Relaxed surfaces of BiGaB2O6 (R-3)

Miller indices refer to the conventional cell with roughly a = 4.8 Å, c = 15.7 Å. A slab's termination, or an adsorbate's site, needn't be the most stable one. Unless it was free, the lattice is the bulk crystal's, which may come from another functional.

A (10-14) slab (8 B, 4 Bi, 4 Ga and 24 O atoms), relaxed in r2SCAN:
40
Lattice="4.8307 0 0 0 7.6558 0 0 0 25.015" pbc="T T F"
O 1.016 3.417 7.634
O 4.433 7.053 7.56
B 0.063 0.556 8.096
O 1.44 0.75 8.212
O 3.592 4.075 8.239
Bi 2.528 6.156 8.162
Ga 2.403 2.453 8.43
B 0.15 4.12 8.405
O 4.036 1.472 8.704
O 0.662 4.995 9.353
O 1.968 2.598 10.311
O 3.211 6.47 10.295
Bi 4.764 1.543 11.044
B 2.449 3.633 11.086
Ga 0.026 5.409 11.088
O 1.022 7.108 11.054
O 3.808 3.766 11.205
B 2.386 7.175 11.168
O 1.611 4.415 11.842
O 2.966 0.369 12.075
O 4.281 5.798 12.94
O 0.805 1.752 13.173
O 3.438 2.401 13.81
B 0.029 6.648 13.847
Ga 2.389 0.758 13.927
B 4.797 2.534 13.929
Bi 2.482 4.624 13.971
O 1.393 6.715 13.961
O 0.447 3.569 14.704
O 4.035 7.353 14.72
O 1.753 1.172 15.663
O 3.21 4.695 16.311
B 2.265 2.047 16.61
Ga 0.012 3.714 16.585
O 3.654 2.092 16.776
O 0.975 5.417 16.803
Bi 4.718 0.011 16.853
B 2.353 5.611 16.92
O 1.399 2.75 17.381
O 2.813 6.77 17.455

A (10-17) slab (24 B, 12 Bi, 12 Ga and 72 O atoms), relaxed in r2SCAN:
120
Lattice="9.6615 0 0 -2.4154 11.0808 0 0 0 26.3384" pbc="T T F"
O 5.865 8.173 7.402
O 1.009 8.27 7.528
O -1.319 8.795 7.636
Bi -2.144 10.78 7.583
B 0.068 9.129 7.85
B 4.976 9.054 7.932
O 3.646 8.943 7.955
O 4.416 4.325 8.268
O -0.413 4.364 8.339
O 0.127 10.451 8.279
Ga 2.467 7.569 8.433
Ga 7.199 7.408 8.454
O 5.585 10.26 8.51
B 0.061 5.606 8.614
B 4.873 5.556 8.604
O 1.44 5.844 8.635
O 6.26 5.754 8.653
O -0.807 6.613 9.044
O 4.031 6.541 9.06
Bi 7.283 3.691 9.18
Bi 2.514 3.752 9.163
O 0.834 0.906 9.317
O 5.754 0.902 9.345
O 3.523 1.717 9.761
O 8.323 1.695 9.814
B 4.916 1.794 9.896
B 0.01 1.83 9.955
Ga 2.501 0.096 10.136
Ga 7.216 0.081 10.179
O 2.016 8.142 10.208
O 6.766 8.156 10.177
O 0.6 2.868 10.583
O 5.42 2.912 10.56
B 2.474 9.394 10.575
B 7.264 9.371 10.624
O -1.041 9.548 10.599
O 3.823 9.568 10.739
O 1.589 10.345 10.982
O 6.422 10.324 11.139
O 3.177 4.508 11.166
O 8.002 4.507 11.153
Bi -0.047 7.424 11.206
Bi 4.731 7.397 11.21
O 0.993 5.339 11.705
O 5.832 5.354 11.719
B 2.355 5.428 11.815
B 7.197 5.439 11.809
O 1.936 0.8 11.929
O 6.735 0.814 12.03
Ga 0 3.693 12.188
Ga 4.839 3.692 12.191
B 2.426 1.927 12.529
O 2.941 6.477 12.475
O 7.801 6.489 12.458
B 7.238 1.966 12.565
O 3.785 2.094 12.723
O 8.6 2.124 12.695
O 1.574 2.855 13.109
O 6.408 2.919 13.124
O 5.668 8.113 13.215
O 0.842 8.177 13.229
Bi 2.431 11.049 13.154
Bi 7.231 11.064 13.184
O -1.37 8.938 13.616
O 3.477 8.908 13.643
B -0.01 9.105 13.81
B 4.839 9.066 13.773
O 4.276 4.543 13.88
O -0.525 4.555 13.863
Ga 7.238 7.34 14.148
Ga 2.415 7.339 14.15
O 5.342 10.218 14.308
O 0.479 10.232 14.409
B 0.06 5.604 14.523
B 4.88 5.593 14.53
O 1.422 5.693 14.633
O 6.245 5.678 14.619
Bi 2.463 3.608 15.132
Bi 7.346 3.635 15.128
O 5.655 0.708 15.2
O -0.761 6.524 15.172
O 4.075 6.525 15.185
O 0.826 0.687 15.357
O 8.254 1.464 15.599
O 3.456 1.484 15.739
B 4.813 1.661 15.714
B -0.059 1.638 15.764
O 6.657 8.12 15.778
O 1.816 8.164 15.756
O 0.399 2.89 16.13
O 5.311 2.876 16.162
Ga -0.085 10.936 16.203
Ga 4.861 10.951 16.16
B 2.405 9.201 16.383
B 7.161 9.238 16.442
O 3.754 9.337 16.524
O -1.108 9.315 16.578
O 1.581 10.126 17.021
O 6.323 10.13 16.993
Bi -0.099 7.28 17.176
Bi 4.794 7.341 17.159
O 3.222 4.419 17.295
O 8.046 4.491 17.278
O 0.975 5.188 17.703
O 5.817 5.278 17.685
B 2.355 5.426 17.725
B 7.204 5.476 17.735
O 6.492 0.771 17.828
Ga -0.051 3.463 17.906
Ga 4.877 3.624 17.884
O 2.828 6.668 17.999
O 2.289 0.581 18.06
O 7.661 6.707 18.07
B 7.101 1.978 18.407
O 8.431 2.089 18.384
B 2.347 1.903 18.488
O 3.734 2.237 18.702
Bi 4.559 0.251 18.755
O 1.406 2.762 18.81
O 6.212 2.858 18.937
